Relaxed surfaces of CdIn4Sb4S (R3m)

Miller indices refer to the conventional cell with roughly a = 4.5 Å, c = 55.1 Å. A slab's termination, or an adsorbate's site, needn't be the most stable one. Unless it was free, the lattice is the bulk crystal's, which may come from another functional.

A (11-20) slab (5 Cd, 20 In, 5 S and 20 Sb atoms), relaxed in r2SCAN+rVV10:
50
Lattice="7.8759 0 0 2.6253 18.3536 0 0 0 23.4743" pbc="T T F"
Sb 2.515 4.076 6.812
Sb 7.765 7.928 6.796
Sb 5.115 11.716 6.802
Sb 2.471 15.567 6.842
S 5.413 0.82 7.645
In 2.314 6.795 7.625
In 7.559 10.624 7.624
In 4.874 14.408 7.653
In 4.967 3.213 7.775
Cd 10.348 18.04 8.048
In 6.75 7.216 9.349
In 4.065 10.905 9.309
In 9.287 14.697 9.316
In 1.52 3.35 9.371
Sb 4.058 8.059 9.411
Sb 9.289 11.858 9.427
Sb 6.78 4.387 9.491
Sb 6.617 15.592 9.473
Cd 4.012 0.006 9.639
S 1.475 0.846 9.674
Cd 0.074 0.011 11.737
S 5.392 0.865 11.737
In 5.414 3.388 11.737
Sb 2.755 4.301 11.737
In 2.757 7.147 11.737
Sb 7.983 8.112 11.737
In 7.973 10.946 11.737
Sb 5.276 11.764 11.737
In 5.276 14.602 11.737
Sb 2.623 15.574 11.737
Cd 4.012 0.006 13.836
S 1.475 0.846 13.8
Sb 6.78 4.387 13.984
Sb 9.289 11.858 14.048
Sb 6.617 15.592 14.001
In 1.52 3.35 14.104
In 6.75 7.216 14.125
Sb 4.058 8.059 14.063
In 4.065 10.905 14.165
In 9.287 14.697 14.158
Cd 10.348 18.04 15.426
In 4.967 3.213 15.7
S 5.413 0.82 15.83
In 2.314 6.795 15.849
In 4.874 14.408 15.822
In 7.559 10.624 15.85
Sb 2.471 15.567 16.632
Sb 2.515 4.076 16.662
Sb 7.765 7.928 16.678
Sb 5.115 11.716 16.672

A (0 1 -1 20) slab (5 Cd, 20 In, 5 S and 20 Sb atoms), relaxed in r2SCAN+rVV10 with the first 10 atoms held:
50
Lattice="4.5472 0 0 0 32.0324 0 0 0 23.7567" pbc="T T F"
In 0 5.922 11.703
Sb 2.274 7.543 11.73
In 0 12.391 11.793
Sb 2.274 14.022 11.835
S 2.274 1.258 11.904
In 0 18.872 11.898
Sb 2.274 20.502 11.939
In 0 25.35 12.001
Sb 2.274 26.978 12.038
Cd 0 31.794 12.054
Sb 2.274 14.349 6.884
Sb 2.274 20.811 6.984
Sb 2.274 1.695 7.127
Sb 2.274 27.282 7.071
In 0 12.939 7.645
S 2.274 7.24 7.659
In 0 19.414 7.779
In 0 25.882 7.884
In 0 0.289 7.972
Cd 0 6.187 8.21
In 2.274 9.102 9.382
Sb 0 10.749 9.392
In 2.274 15.61 9.449
Sb 0 17.262 9.573
In 2.274 22.074 9.551
In 2.274 28.515 9.648
Cd 2.274 2.729 9.7
Sb 0 23.736 9.682
S 0 4.253 9.818
Sb 0 30.199 9.782
Sb 0 4.258 13.969
Sb 0 10.667 14.035
In 2.274 2.599 14.052
S 0 30.178 14.099
In 2.274 9.011 14.19
Sb 0 17.177 14.169
Cd 2.274 28.695 14.215
In 2.274 15.526 14.291
In 2.274 22.168 14.336
Sb 0 23.848 14.386
In 0 31.955 15.781
In 0 6.317 15.852
In 0 12.755 15.901
Cd 0 26.251 15.866
In 0 19.33 15.972
S 2.274 27.376 16.351
Sb 2.274 1.3 16.589
Sb 2.274 7.693 16.711
Sb 2.274 14.115 16.768
Sb 2.274 20.694 16.801

A (11-23) slab (5 Cd, 20 In, 5 S and 20 Sb atoms), relaxed in r2SCAN+rVV10 with the first 18 atoms held:
50
Lattice="7.8759 0 0 -1.3127 18.4938 0 0 0 25.3138" pbc="T T F"
In 6.563 6.137 10.769
Sb 3.938 7.098 10.888
In 3.938 9.907 11.236
Sb 1.313 10.867 11.355
In 1.313 13.675 11.703
Sb 6.563 14.63 11.821
Cd 6.563 17.382 12.162
S 3.938 18.111 12.252
In 5.251 2.105 12.56
Sb 2.625 3.049 12.677
In 2.625 5.857 13.025
Sb 0 6.819 13.144
In 0 9.628 13.492
Sb 5.251 10.588 13.611
In 5.251 13.396 13.959
Sb 2.625 14.351 14.077
Cd 2.625 17.102 14.418
S 0 17.831 14.508
Sb 6.197 15.138 7.017
Sb 2.385 3.498 7.742
In 0.788 14.91 8.01
S 5.189 0.116 8.136
Sb -0.26 7.186 8.321
Cd 6.12 17.485 8.535
In 4.833 2.517 8.565
Sb 5.013 10.888 8.748
In 2.209 6.069 8.96
In -0.404 9.76 9.433
In 5.519 13.567 9.398
Sb 2.896 14.853 9.686
Cd 2.573 17.607 10.116
In 1.428 2.448 10.196
S 0.03 18.387 10.162
Sb 6.645 3.343 10.456
Sb 6.646 2.907 14.874
In 1.376 1.827 14.95
In 6.59 5.702 15.42
Sb 3.938 6.662 15.405
In 0.776 12.99 15.73
Sb 1.344 10.234 15.92
Cd 6.174 16.487 15.911
In 4.097 9.511 15.987
In 4.84 1.617 16.514
S 3.946 17.698 16.473
Sb 6.172 13.814 16.637
In 2.219 5.17 17.027
Sb 2.389 2.375 17.542
In -0.54 8.871 17.573
Sb -0.225 6.094 18.012
Sb 5.197 10.354 18.362

A (11-26) slab (5 Cd, 20 In, 5 S and 20 Sb atoms), relaxed in r2SCAN+rVV10 with the first 19 atoms held:
50
Lattice="7.8759 0 0 2.6253 18.9085 0 0 0 25.1856" pbc="T T F"
Cd 2.625 15.634 10.595
S 7.876 16.347 10.772
In 3.938 7.776 10.991
Sb 1.313 8.715 11.224
In 7.876 18.78 11.375
Sb 2.625 0.795 11.604
In 9.189 11.462 11.904
Sb 6.563 12.396 12.136
In 2.625 3.542 12.284
Sb 7.876 4.482 12.517
Cd 6.563 15.087 12.802
S 3.938 15.8 12.979
In 7.876 7.23 13.198
Sb 5.251 8.169 13.431
In 3.938 18.234 13.582
Sb 6.563 0.248 13.811
In 5.251 10.915 14.111
Sb 2.625 11.849 14.342
In 6.563 2.995 14.491
Sb 6.243 13.39 7.402
Sb 3.6 1.571 7.5
Sb 7.846 5.25 7.768
In 2.431 3.998 8.362
In 8.684 13.085 8.425
Sb 5.092 8.962 8.654
S 3.918 16.859 8.824
In 1.382 0.489 9.033
Sb 6.258 1.257 9.104
Cd 6.091 15.646 9.058
In 7.548 7.677 9.17
In 5.548 11.575 9.591
In 6.634 3.926 10.005
Sb 2.938 12.875 10.068
Sb 4.052 5.037 10.376
Sb 3.965 4.078 14.753
Cd 2.456 14.566 14.806
S 7.8 15.337 15.027
In 4.103 6.825 15.619
Sb 1.362 7.569 15.678
In 8.661 10.33 15.82
In 8.013 17.723 15.983
In 2.153 2.571 16.213
Sb 5.247 18.681 16.182
Cd 6.014 13.853 16.289
Sb 6.184 11.069 16.816
S 3.764 14.95 16.954
In 2.891 17.278 17.031
In 7.339 6.029 17.097
Sb 7.521 3.21 17.202
Sb 5.349 7.725 17.947
